Relaxed structures from a DFT study of Cu at the coincidence interface of Ru(0001) with O-terminated α-quartz SiO2(0001)

They can include metastable forms and reference structures, such as a clean host or a free molecule. Learned potentials proposed many of the starting structures, and made any amorphous part.

A periodic cell (CuO48Ru90Si20), relaxed in r2SCAN with the first 25 atoms held:
159
Lattice="9.4652 2.342 0 -6.7608 7.0261 0 0.3336 -0.0335 25.4261" pbc="T T T"
Si 2.09 1.326 21.896
Si 6.592 3.058 21.914
Si 3.557 6.033 21.892
Si -1.089 5.077 21.99
O 6.552 4.449 22.728
O 3.452 4.636 22.679
O 1.813 2.608 22.83
O -4.709 7.048 22.891
O 6.249 1.89 23.028
O -1.665 6.231 23.013
O 3.222 7.204 22.991
O -0.812 3.856 23.058
Ru -3.401 7.061 24.588
Ru -0.599 7.055 24.646
Ru 7.449 2.318 24.739
Ru -0.624 2.4 24.715
Ru 2.076 2.408 24.726
Ru 4.856 2.367 24.683
Ru -1.95 4.682 24.677
Ru 0.694 4.678 24.705
Ru 3.458 4.68 24.659
Ru 6.185 4.686 24.655
Ru 2.101 7.044 24.679
Ru -5.979 7.071 24.673
Ru 4.692 7.06 24.674
Ru 1.763 0.832 1.287
Ru -2.319 3.175 1.303
Ru 0.401 3.172 1.323
Ru 3.115 3.177 1.303
Ru 5.806 3.198 1.318
Ru 8.523 3.173 1.299
Ru -3.661 5.535 1.266
Ru -0.962 5.539 1.287
Ru 1.751 5.515 1.279
Ru 4.461 5.522 1.281
Ru -2.302 7.856 1.28
Ru 0.399 7.861 1.329
Ru 3.086 7.867 1.311
Ru -0.954 2.395 3.444
Ru 1.762 2.397 3.446
Ru 4.451 2.396 3.428
Ru 7.167 2.406 3.449
Ru -2.317 4.744 3.421
Ru 0.407 4.745 3.424
Ru 3.105 4.741 3.439
Ru 5.797 4.747 3.434
Ru -6.359 7.089 3.436
Ru -3.652 7.083 3.428
Ru -0.956 7.084 3.437
Ru 1.752 7.073 3.436
Ru 4.459 7.079 3.426
Ru 1.759 0.829 5.576
Ru -2.309 3.176 5.569
Ru 0.401 3.176 5.577
Ru 3.109 3.179 5.575
Ru 5.806 3.176 5.587
Ru 8.516 3.172 5.584
Ru -3.659 5.519 5.57
Ru -0.955 5.52 5.57
Ru 1.752 5.513 5.588
Ru 4.456 5.521 5.576
Ru -2.304 7.86 5.584
Ru 0.398 7.856 5.572
Ru 3.104 7.852 5.588
Ru -0.956 2.393 7.699
Ru 1.754 2.387 7.705
Ru 4.463 2.387 7.715
Ru 7.159 2.393 7.715
Ru -2.295 4.737 7.715
Ru 0.394 4.737 7.7
Ru 3.112 4.737 7.726
Ru 5.803 4.726 7.724
Ru -6.349 7.075 7.701
Ru -3.642 7.074 7.718
Ru -0.964 7.081 7.722
Ru 1.748 7.074 7.715
Ru 4.464 7.063 7.722
Ru 1.8 0.825 9.814
Ru -2.308 3.162 9.823
Ru 0.411 3.153 9.793
Ru 3.102 3.179 9.815
Ru 8.524 3.18 9.819
Ru 1.773 5.496 9.845
Ru 3.108 7.825 9.809
Ru 5.814 3.147 9.879
Ru -3.65 5.527 9.863
Ru -0.956 5.54 9.862
Ru 4.444 5.479 9.883
Ru -2.316 7.841 9.905
Ru 0.381 7.846 9.853
Ru 0.431 4.683 11.823
Ru -6.384 7.026 11.804
Ru 1.729 7.098 11.846
Cu 1.737 2.301 11.902
Ru -0.92 2.397 11.864
Ru 7.269 2.415 11.89
Ru 4.428 2.509 11.911
Ru -2.299 4.65 11.864
Ru 5.868 4.774 11.906
Ru 4.436 7.115 11.862
Ru -0.847 7.012 12.024
Ru 3.02 4.657 12.091
Ru -3.709 6.95 12.059
O -2.241 8.013 13.37
O 8.885 2.162 13.576
O -3.036 3.659 13.564
O 1.522 4.612 13.601
O 3.936 3.407 13.732
O -4.568 5.756 13.71
O 0.436 6.973 13.667
O -0.825 2.392 13.833
Si -0.338 1.068 14.605
Si 4.471 2.153 14.608
Si -3.735 4.68 14.619
Si 1.028 5.796 14.623
O 1.202 1.292 15.06
O 5.937 2.545 15.13
O -2.596 5.429 15.487
O 2.247 6.433 15.454
O 4.822 6.149 15.624
O -0.008 5.133 15.653
O 3.613 1.616 15.853
O 8.363 2.998 15.973
Si 2.097 1.368 16.393
Si 6.881 2.594 16.443
Si -1.382 5.016 16.477
Si 3.452 6.077 16.462
O -1.561 3.517 17.042
O 3.25 4.597 17.067
O 0.054 8.16 17.111
O -4.763 7.029 17.234
O 1.667 2.575 17.382
O 6.441 3.709 17.53
O -1.368 6.032 17.729
O 3.475 7.106 17.691
Si -2.247 2.623 18.204
Si 2.369 3.801 18.166
Si -0.726 7.394 18.3
Si -5.467 6.122 18.373
O 1.239 4.742 18.846
O 4.834 1.253 18.886
O 6.099 5.828 18.973
O 2.679 9.142 19.013
O -1.122 2.134 19.26
O 3.308 3.298 19.366
O -4.347 5.833 19.51
O 0.349 7.106 19.467
Si 4.301 2.236 20.045
Si 1.151 5.835 20.043
Si -0.424 0.924 20.075
Si -3.569 4.566 20.153
O 2.621 6.208 20.575
O 0.959 1.383 20.747
O 5.523 3.039 20.71
O -2.118 4.933 20.765
O 3.535 1.374 21.171
O 8.041 2.751 21.239
O 0.358 5.331 21.351
O 5.05 6.311 21.367

A periodic cell (CuO48Ru90Si20), relaxed in r2SCAN with the first 25 atoms held:
159
Lattice="9.4652 2.342 0 -6.7608 7.0261 0 0.3336 -0.0335 25.4261" pbc="T T T"
Si 2.09 1.326 21.896
Si 6.592 3.058 21.914
Si 3.557 6.033 21.892
Si -1.089 5.077 21.99
O 6.552 4.449 22.728
O 3.452 4.636 22.679
O 1.813 2.608 22.83
O -4.709 7.048 22.891
O 6.249 1.89 23.028
O -1.665 6.231 23.013
O 3.222 7.204 22.991
O -0.812 3.856 23.058
Ru -3.401 7.061 24.588
Ru -0.599 7.055 24.646
Ru 7.449 2.318 24.739
Ru -0.624 2.4 24.715
Ru 2.076 2.408 24.726
Ru 4.856 2.367 24.683
Ru -1.95 4.682 24.677
Ru 0.694 4.678 24.705
Ru 3.458 4.68 24.659
Ru 6.185 4.686 24.655
Ru 2.101 7.044 24.679
Ru -5.979 7.071 24.673
Ru 4.692 7.06 24.674
Ru 1.758 0.831 1.29
Ru -2.323 3.176 1.303
Ru 0.396 3.175 1.325
Ru 3.11 3.178 1.306
Ru 5.801 3.199 1.313
Ru 8.516 3.174 1.296
Ru -3.666 5.538 1.265
Ru -0.967 5.54 1.286
Ru 1.747 5.518 1.28
Ru 4.456 5.525 1.28
Ru -2.306 7.857 1.278
Ru 0.394 7.862 1.326
Ru 3.08 7.871 1.312
Ru -0.968 2.4 3.443
Ru 1.751 2.4 3.433
Ru 4.441 2.399 3.43
Ru -2.329 4.745 3.422
Ru 3.094 4.745 3.438
Ru 0.393 4.751 3.427
Ru 5.787 4.752 3.43
Ru -6.37 7.092 3.435
Ru -3.662 7.087 3.433
Ru -0.967 7.089 3.429
Ru 1.74 7.079 3.432
Ru 4.448 7.084 3.428
Ru 7.153 2.409 3.459
Ru 1.743 0.838 5.578
Ru -2.327 3.182 5.583
Ru 0.385 3.183 5.571
Ru 3.088 3.182 5.573
Ru 5.785 3.18 5.582
Ru 8.498 3.18 5.569
Ru -3.678 5.527 5.572
Ru -0.973 5.522 5.57
Ru 1.735 5.52 5.573
Ru 4.436 5.531 5.573
Ru -2.323 7.865 5.584
Ru 0.379 7.861 5.57
Ru 3.088 7.865 5.595
Ru 0.388 0.065 7.703
Ru -0.976 2.399 7.697
Ru 1.73 2.391 7.716
Ru 4.43 2.39 7.722
Ru 7.135 2.399 7.71
Ru -2.322 4.741 7.712
Ru 0.364 4.74 7.715
Ru 3.085 4.744 7.724
Ru 5.776 4.737 7.7
Ru -3.674 7.09 7.731
Ru -0.987 7.087 7.698
Ru 1.725 7.088 7.702
Ru 4.437 7.079 7.722
Ru -2.337 3.155 9.829
Ru 0.357 3.159 9.822
Ru 5.78 3.156 9.829
Ru 8.468 3.176 9.807
Ru 1.728 5.513 9.827
Ru 0.347 7.867 9.808
Ru 3.07 7.858 9.819
Ru 1.758 0.824 9.879
Ru 3.095 3.196 9.859
Ru -3.676 5.538 9.86
Ru 4.41 5.513 9.86
Ru -0.993 5.551 9.859
Ru -2.335 7.858 9.907
Ru 0.373 4.688 11.814
Ru -6.442 7.037 11.836
Ru 1.666 7.097 11.84
Ru -0.958 2.382 11.884
Ru 1.711 2.415 11.858
Cu 7.107 2.445 11.921
Ru -2.319 4.642 11.867
Ru 2.972 4.747 11.927
Ru 5.767 4.793 11.901
Ru 4.428 7.12 11.859
Ru 4.421 2.533 11.954
Ru -0.867 7.066 12.005
Ru -3.775 6.979 12.062
O -2.26 7.978 13.368
O -3.028 3.604 13.557
O 1.516 4.512 13.564
O 0.488 6.921 13.649
O -4.488 5.734 13.702
O 2.51 9.117 13.691
O -0.82 2.293 13.836
O 3.961 3.344 13.811
Si 4.534 2.094 14.647
Si -3.671 4.657 14.619
Si 1.087 5.724 14.589
Si -0.207 1.045 14.651
O 1.291 1.451 15.117
O 6.036 2.443 15.107
O -2.498 5.407 15.437
O 2.347 6.344 15.368
O 0.074 5.123 15.681
O 4.908 6.167 15.675
O 3.717 1.563 15.928
O 8.456 2.957 15.995
Si 6.96 2.57 16.433
Si 3.503 6.06 16.45
Si 2.184 1.385 16.45
Si -1.318 5.02 16.476
O -1.507 3.53 17.058
O 3.309 4.595 17.093
O -4.761 7.013 17.221
O 0.119 8.167 17.165
O 1.76 2.559 17.475
O 6.482 3.722 17.468
O -1.354 6.058 17.709
O 3.444 7.114 17.659
Si -2.223 2.619 18.188
Si 2.417 3.834 18.208
Si -0.727 7.413 18.311
Si -5.473 6.11 18.359
O 1.261 4.78 18.836
O 4.817 1.281 18.866
O 6.113 5.812 18.961
O 2.684 9.128 19.021
O -1.118 2.118 19.257
O 3.333 3.365 19.438
O -4.347 5.809 19.489
O 0.302 7.111 19.517
Si -0.419 0.914 20.079
Si 4.304 2.246 20.053
Si -3.565 4.55 20.141
Si 1.145 5.85 20.054
O 2.611 6.234 20.587
O 0.964 1.381 20.745
O 5.543 3.028 20.703
O -2.121 4.93 20.765
O 3.538 1.372 21.171
O 8.05 2.753 21.252
O 0.363 5.308 21.355
O 5.048 6.296 21.353

A periodic cell (CuO48Ru90Si20), relaxed in r2SCAN with the first 25 atoms held:
159
Lattice="9.4652 2.342 0 -6.7608 7.0261 0 0.3336 -0.0335 25.4261" pbc="T T T"
Si 2.09 1.326 21.896
Si 6.592 3.058 21.914
Si 3.557 6.033 21.892
Si -1.089 5.077 21.99
O 6.552 4.449 22.728
O 3.452 4.636 22.679
O 1.813 2.608 22.83
O -4.709 7.048 22.891
O 6.249 1.89 23.028
O -1.665 6.231 23.013
O 3.222 7.204 22.991
O -0.812 3.856 23.058
Ru -3.401 7.061 24.588
Ru -0.599 7.055 24.646
Ru 7.449 2.318 24.739
Ru -0.624 2.4 24.715
Ru 2.076 2.408 24.726
Ru 4.856 2.367 24.683
Ru -1.95 4.682 24.677
Ru 0.694 4.678 24.705
Ru 3.458 4.68 24.659
Ru 6.185 4.686 24.655
Ru 2.101 7.044 24.679
Ru -5.979 7.071 24.673
Ru 4.692 7.06 24.674
Ru 1.768 0.834 1.29
Ru -2.314 3.18 1.304
Ru 0.405 3.177 1.327
Ru 3.12 3.18 1.304
Ru 5.809 3.203 1.315
Ru 8.526 3.177 1.297
Ru -3.658 5.539 1.264
Ru -0.956 5.542 1.288
Ru 1.756 5.52 1.28
Ru 4.465 5.525 1.281
Ru -2.297 7.86 1.275
Ru 0.403 7.865 1.33
Ru 3.091 7.872 1.311
Ru -0.944 2.405 3.448
Ru 1.774 2.404 3.432
Ru 4.463 2.405 3.445
Ru 7.176 2.415 3.445
Ru -2.308 4.753 3.421
Ru 0.416 4.757 3.428
Ru 3.117 4.75 3.438
Ru 5.807 4.757 3.432
Ru -6.348 7.099 3.442
Ru -3.641 7.093 3.428
Ru -0.947 7.095 3.433
Ru 1.76 7.084 3.438
Ru 4.47 7.089 3.43
Ru 1.779 0.847 5.592
Ru -2.288 3.193 5.57
Ru 0.42 3.192 5.574
Ru 3.126 3.191 5.574
Ru 5.823 3.191 5.59
Ru 8.535 3.188 5.572
Ru -3.643 5.537 5.574
Ru -0.934 5.534 5.573
Ru 1.77 5.532 5.575
Ru 4.473 5.536 5.585
Ru -2.286 7.874 5.575
Ru 0.414 7.871 5.586
Ru 3.124 7.873 5.589
Ru 0.443 0.077 7.721
Ru -0.919 2.413 7.71
Ru 1.781 2.408 7.706
Ru 4.484 2.409 7.742
Ru 7.184 2.413 7.699
Ru -2.267 4.754 7.709
Ru 0.416 4.757 7.712
Ru 3.138 4.759 7.716
Ru 5.832 4.752 7.702
Ru -3.622 7.098 7.727
Ru -0.939 7.098 7.715
Ru 1.766 7.098 7.719
Ru 4.488 7.085 7.727
Ru -2.262 3.173 9.822
Ru 0.44 3.17 9.83
Ru 3.136 3.207 9.837
Ru 8.547 3.194 9.815
Ru 1.796 5.526 9.835
Ru 3.13 7.856 9.812
Ru 1.835 0.838 9.883
Ru 5.845 3.176 9.852
Ru -3.621 5.547 9.855
Ru 4.475 5.496 9.868
Ru -0.934 5.563 9.88
Ru -2.291 7.87 9.879
Ru 0.39 7.872 9.857
Ru 0.467 4.721 11.835
Ru -6.372 7.056 11.814
Ru 1.728 7.087 11.843
Ru 4.467 7.126 11.845
Ru -0.857 2.405 11.859
Ru 1.849 2.398 11.912
Ru 7.304 2.439 11.886
Cu 4.584 2.532 11.887
Ru -2.293 4.647 11.87
Ru 5.891 4.825 11.898
Ru 3.043 4.794 11.993
Ru -3.678 6.948 12.071
Ru -0.857 7.048 12.053
O 8.807 2.182 13.543
O 3.412 2.793 13.469
O -2.251 7.524 13.544
O -3.043 3.648 13.583
O 1.585 4.674 13.62
O -4.623 5.716 13.702
O 0.467 7.007 13.654
O -0.786 2.431 13.81
Si 4.251 1.833 14.498
Si -0.462 1.069 14.602
Si -3.842 4.613 14.626
Si 0.96 5.798 14.634
O 5.604 2.58 15.013
O 1.037 1.211 15.164
O -0.187 5.093 15.512
O 4.633 6.035 15.507
O -2.789 5.322 15.616
O 2.063 6.43 15.62
O 3.484 1.425 15.855
O 8.072 3.016 15.85
Si 6.592 2.603 16.311
Si 1.993 1.24 16.449
Si -1.472 4.936 16.467
Si 3.35 5.978 16.479
O -1.586 3.426 17.029
O 3.137 4.473 17.011
O -0.181 8.157 16.968
O -4.877 6.881 17.241
O 1.624 2.432 17.48
O 6.254 3.702 17.459
O -1.37 5.94 17.723
O 3.507 6.927 17.763
Si 2.338 3.698 18.185
Si 7.162 4.857 18.164
Si -0.756 7.337 18.235
Si -5.487 5.976 18.42
O 4.832 1.142 18.944
O 1.232 4.638 18.901
O 6.116 5.739 19.008
O 2.682 8.978 19.109
O -1.163 1.943 19.159
O 3.355 3.253 19.34
O 0.43 7.071 19.3
O -4.309 5.762 19.508
Si 4.322 2.191 20.049
Si 1.161 5.821 20.011
Si -0.42 0.838 20.077
Si -3.546 4.498 20.163
O 2.626 6.191 20.569
O 0.958 1.364 20.732
O 5.547 3.009 20.692
O -2.101 4.878 20.767
O 3.543 1.374 21.197
O 8.055 2.741 21.279
O 0.334 5.416 21.336
O 5.057 6.289 21.386

A periodic cell (CuO48Ru90Si20), relaxed in r2SCAN with the first 25 atoms held:
159
Lattice="9.4652 2.342 0 -6.7608 7.0261 0 0.3336 -0.0335 25.4261" pbc="T T T"
Si 2.09 1.326 21.896
Si 6.592 3.058 21.914
Si 3.557 6.033 21.892
Si -1.089 5.077 21.99
O 6.552 4.449 22.728
O 3.452 4.636 22.679
O 1.813 2.608 22.83
O -4.709 7.048 22.891
O 6.249 1.89 23.028
O -1.665 6.231 23.013
O 3.222 7.204 22.991
O -0.812 3.856 23.058
Ru -3.401 7.061 24.588
Ru -0.599 7.055 24.646
Ru 7.449 2.318 24.739
Ru -0.624 2.4 24.715
Ru 2.076 2.408 24.726
Ru 4.856 2.367 24.683
Ru -1.95 4.682 24.677
Ru 0.694 4.678 24.705
Ru 3.458 4.68 24.659
Ru 6.185 4.686 24.655
Ru 2.101 7.044 24.679
Ru -5.979 7.071 24.673
Ru 4.692 7.06 24.674
Ru 1.759 0.834 1.29
Ru -2.322 3.18 1.3
Ru 0.397 3.177 1.327
Ru 3.112 3.181 1.306
Ru 5.802 3.203 1.318
Ru 8.519 3.176 1.298
Ru -3.664 5.539 1.262
Ru -0.966 5.542 1.283
Ru 1.749 5.52 1.28
Ru 4.46 5.527 1.28
Ru -2.305 7.858 1.28
Ru 0.396 7.864 1.33
Ru 3.083 7.873 1.313
Ru -0.964 2.407 3.445
Ru 1.754 2.406 3.436
Ru 4.445 2.404 3.437
Ru 7.158 2.414 3.447
Ru 3.1 4.75 3.44
Ru -2.323 4.753 3.437
Ru 0.398 4.754 3.425
Ru 5.789 4.76 3.433
Ru -6.366 7.1 3.439
Ru -3.658 7.091 3.427
Ru -0.964 7.092 3.432
Ru 1.744 7.082 3.437
Ru 4.454 7.087 3.425
Ru 1.749 0.846 5.579
Ru -2.318 3.191 5.572
Ru 0.39 3.191 5.589
Ru 3.098 3.192 5.577
Ru 5.794 3.189 5.583
Ru 8.505 3.187 5.569
Ru -3.668 5.536 5.573
Ru -0.965 5.532 5.574
Ru 1.744 5.528 5.578
Ru 4.448 5.535 5.589
Ru -2.316 7.873 5.587
Ru 0.385 7.871 5.57
Ru 3.095 7.874 5.583
Ru 0.399 0.081 7.712
Ru -0.971 2.414 7.703
Ru 1.739 2.405 7.711
Ru 4.452 2.401 7.738
Ru 7.145 2.41 7.713
Ru -2.317 4.747 7.726
Ru 5.793 4.746 7.716
Ru 0.377 4.756 7.705
Ru 3.105 4.754 7.725
Ru -3.659 7.097 7.713
Ru -0.974 7.1 7.711
Ru 1.735 7.103 7.707
Ru 4.445 7.088 7.71
Ru -2.337 3.188 9.849
Ru 0.364 3.18 9.82
Ru 3.103 3.203 9.848
Ru 8.492 3.203 9.816
Ru -3.664 5.543 9.84
Ru 1.758 5.542 9.813
Ru 3.091 7.881 9.805
Ru 1.783 0.843 9.868
Ru 5.79 3.181 9.882
Ru 4.438 5.526 9.878
Ru -1.004 5.553 9.857
Ru -2.325 7.862 9.913
Ru 0.363 7.863 9.852
Ru 0.333 0.068 11.811
Ru 0.439 4.741 11.79
Ru 1.721 7.099 11.84
Ru -0.928 2.395 11.887
Ru 1.713 2.423 11.854
Ru 7.232 2.425 11.887
Ru 4.44 2.562 11.94
Ru 2.982 4.741 11.913
Ru 4.407 7.159 11.864
Cu -2.22 4.732 11.977
Ru 5.751 4.782 11.951
Ru -3.723 6.991 12.044
Ru -0.853 7.067 12.017
O -2.242 7.998 13.367
O -3.027 3.641 13.467
O 8.927 2.152 13.605
O 1.552 4.488 13.566
O 0.501 6.89 13.646
O -4.506 5.753 13.691
O -0.783 2.38 13.848
O 4.041 3.39 13.792
Si -0.284 1.058 14.623
Si 4.545 2.111 14.634
Si -3.664 4.656 14.569
Si 1.103 5.697 14.585
O 1.266 1.296 15.048
O 6.038 2.434 15.13
O -2.487 5.391 15.397
O 2.35 6.34 15.369
O 4.92 6.149 15.62
O 0.085 5.09 15.671
O 3.679 1.588 15.881
O 8.435 2.998 16.005
Si 2.149 1.377 16.393
Si 3.529 6.06 16.428
Si 6.953 2.571 16.458
Si -1.317 5.005 16.452
O -1.53 3.523 17.047
O 3.337 4.604 17.091
O 0.142 8.162 17.174
O 1.71 2.606 17.349
O -4.74 7.054 17.251
O 6.465 3.714 17.495
O 3.488 7.131 17.622
O -1.348 6.053 17.677
Si -2.228 2.618 18.193
Si 2.408 3.818 18.159
Si -0.711 7.391 18.306
Si -5.459 6.12 18.357
O 1.267 4.759 18.823
O 4.839 1.254 18.874
O 6.114 5.811 18.971
O 2.687 9.12 19.017
O -1.108 2.117 19.247
O 3.307 3.292 19.378
O -4.344 5.811 19.493
O 0.315 7.082 19.508
Si 4.305 2.227 20.044
Si 1.153 5.82 20.047
Si -0.418 0.909 20.072
Si -3.565 4.553 20.147
O 2.619 6.21 20.578
O 0.961 1.375 20.746
O 5.525 3.032 20.709
O -2.119 4.934 20.764
O 3.537 1.365 21.17
O 8.041 2.75 21.238
O 0.366 5.29 21.349
O 5.049 6.303 21.361

A periodic cell (CuO48Ru90Si20), relaxed in r2SCAN with the first 25 atoms held:
159
Lattice="9.4652 2.342 0 -6.7608 7.0261 0 0.3336 -0.0335 25.4261" pbc="T T T"
Si 2.09 1.326 21.896
Si 6.592 3.058 21.914
Si 3.557 6.033 21.892
Si -1.089 5.077 21.99
O 6.552 4.449 22.728
O 3.452 4.636 22.679
O 1.813 2.608 22.83
O -4.709 7.048 22.891
O 6.249 1.89 23.028
O -1.665 6.231 23.013
O 3.222 7.204 22.991
O -0.812 3.856 23.058
Ru -3.401 7.061 24.588
Ru -0.599 7.055 24.646
Ru 7.449 2.318 24.739
Ru -0.624 2.4 24.715
Ru 2.076 2.408 24.726
Ru 4.856 2.367 24.683
Ru -1.95 4.682 24.677
Ru 0.694 4.678 24.705
Ru 3.458 4.68 24.659
Ru 6.185 4.686 24.655
Ru 2.101 7.044 24.679
Ru -5.979 7.071 24.673
Ru 4.692 7.06 24.674
Ru 1.762 0.836 1.285
Ru -2.319 3.18 1.302
Ru 0.401 3.179 1.324
Ru 3.115 3.182 1.306
Ru 5.806 3.205 1.319
Ru 8.521 3.179 1.298
Ru -3.662 5.543 1.263
Ru -0.963 5.544 1.287
Ru 1.752 5.522 1.28
Ru 4.46 5.527 1.28
Ru -2.303 7.86 1.274
Ru 0.399 7.866 1.328
Ru 3.087 7.874 1.311
Ru -0.956 2.41 3.446
Ru 1.762 2.409 3.43
Ru 4.451 2.408 3.43
Ru 7.166 2.418 3.445
Ru -2.317 4.757 3.415
Ru 0.404 4.76 3.428
Ru 3.104 4.752 3.439
Ru 5.796 4.763 3.434
Ru -6.359 7.102 3.435
Ru -3.652 7.096 3.441
Ru -0.956 7.097 3.431
Ru 1.751 7.088 3.436
Ru 4.459 7.093 3.423
Ru 1.757 0.852 5.576
Ru -2.308 3.198 5.566
Ru 0.4 3.199 5.572
Ru 3.107 3.198 5.585
Ru 5.806 3.2 5.582
Ru 8.514 3.194 5.569
Ru -3.659 5.539 5.57
Ru -0.956 5.54 5.582
Ru 1.752 5.537 5.576
Ru 4.455 5.541 5.572
Ru -2.305 7.88 5.572
Ru 0.398 7.878 5.569
Ru 3.106 7.88 5.59
Ru 0.409 0.082 7.703
Ru -0.957 2.424 7.707
Ru 1.753 2.416 7.697
Ru 4.465 2.419 7.717
Ru 7.159 2.423 7.709
Ru -2.3 4.763 7.707
Ru 0.39 4.766 7.71
Ru 3.116 4.762 7.726
Ru 5.803 4.755 7.723
Ru -3.651 7.102 7.724
Ru -0.96 7.112 7.712
Ru 1.748 7.112 7.715
Ru 4.459 7.097 7.704
Ru 1.799 0.857 9.835
Ru -2.315 3.192 9.832
Ru 0.386 3.194 9.814
Ru 8.512 3.218 9.818
Ru 1.773 5.545 9.825
Ru -3.65 5.558 9.846
Ru 3.121 7.877 9.821
Ru 3.125 3.208 9.857
Ru 5.805 3.181 9.887
Ru 4.452 5.536 9.866
Ru -0.97 5.578 9.864
Ru -2.308 7.875 9.854
Ru 0.379 7.88 9.851
Ru 0.364 0.065 11.814
Ru 1.728 2.447 11.848
Ru 0.438 4.733 11.804
Ru 1.698 7.117 11.845
Ru -0.925 2.443 11.871
Ru 7.283 2.443 11.897
Ru -2.314 4.677 11.883
Ru 3.046 4.756 11.931
Ru 5.821 4.819 11.913
Ru 4.454 7.18 11.891
Ru 4.446 2.524 11.951
Cu -3.668 7.107 12.018
Ru -0.842 7.076 12.018
O -2.205 7.969 13.396
O 8.822 2.211 13.564
O -3.031 3.573 13.575
O 1.528 4.537 13.566
O 0.504 6.938 13.653
O -0.729 2.44 13.832
O 3.897 3.302 13.776
O -4.811 5.454 13.812
Si -0.321 1.088 14.609
Si 4.491 2.074 14.644
Si 1.054 5.721 14.599
Si -3.803 4.521 14.661
O 1.234 1.242 15.045
O 5.95 2.512 15.154
O 2.288 6.306 15.447
O -2.66 5.351 15.463
O -0.047 5.118 15.6
O 4.882 5.944 15.739
O 3.639 1.529 15.896
O 8.372 3.036 15.976
Si 2.11 1.287 16.398
Si -1.414 5.001 16.439
Si 6.902 2.591 16.455
Si 3.461 5.959 16.497
O -1.555 3.515 17.051
O 3.214 4.497 17.113
O 0.103 8.159 17.131
O -4.789 6.932 17.202
O 1.654 2.47 17.412
O 6.449 3.697 17.543
O -1.385 6.049 17.665
O 3.451 7.027 17.7
Si -2.234 2.61 18.207
Si 2.331 3.707 18.203
Si -0.712 7.374 18.282
Si -5.488 6.053 18.364
O 4.858 1.229 18.9
O 1.207 4.655 18.883
O 6.112 5.798 18.996
O 2.677 9.099 19.018
O -1.099 2.113 19.248
O 3.277 3.231 19.406
O 0.354 7.046 19.444
O -4.355 5.798 19.497
Si 1.154 5.789 20.045
Si -0.416 0.898 20.068
Si 4.309 2.198 20.062
Si -3.564 4.551 20.157
O 2.626 6.176 20.567
O 0.966 1.363 20.741
O 5.517 3.031 20.717
O -2.113 4.935 20.761
O 3.55 1.339 21.196
O 8.04 2.748 21.236
O 0.366 5.331 21.373
O 5.054 6.314 21.381
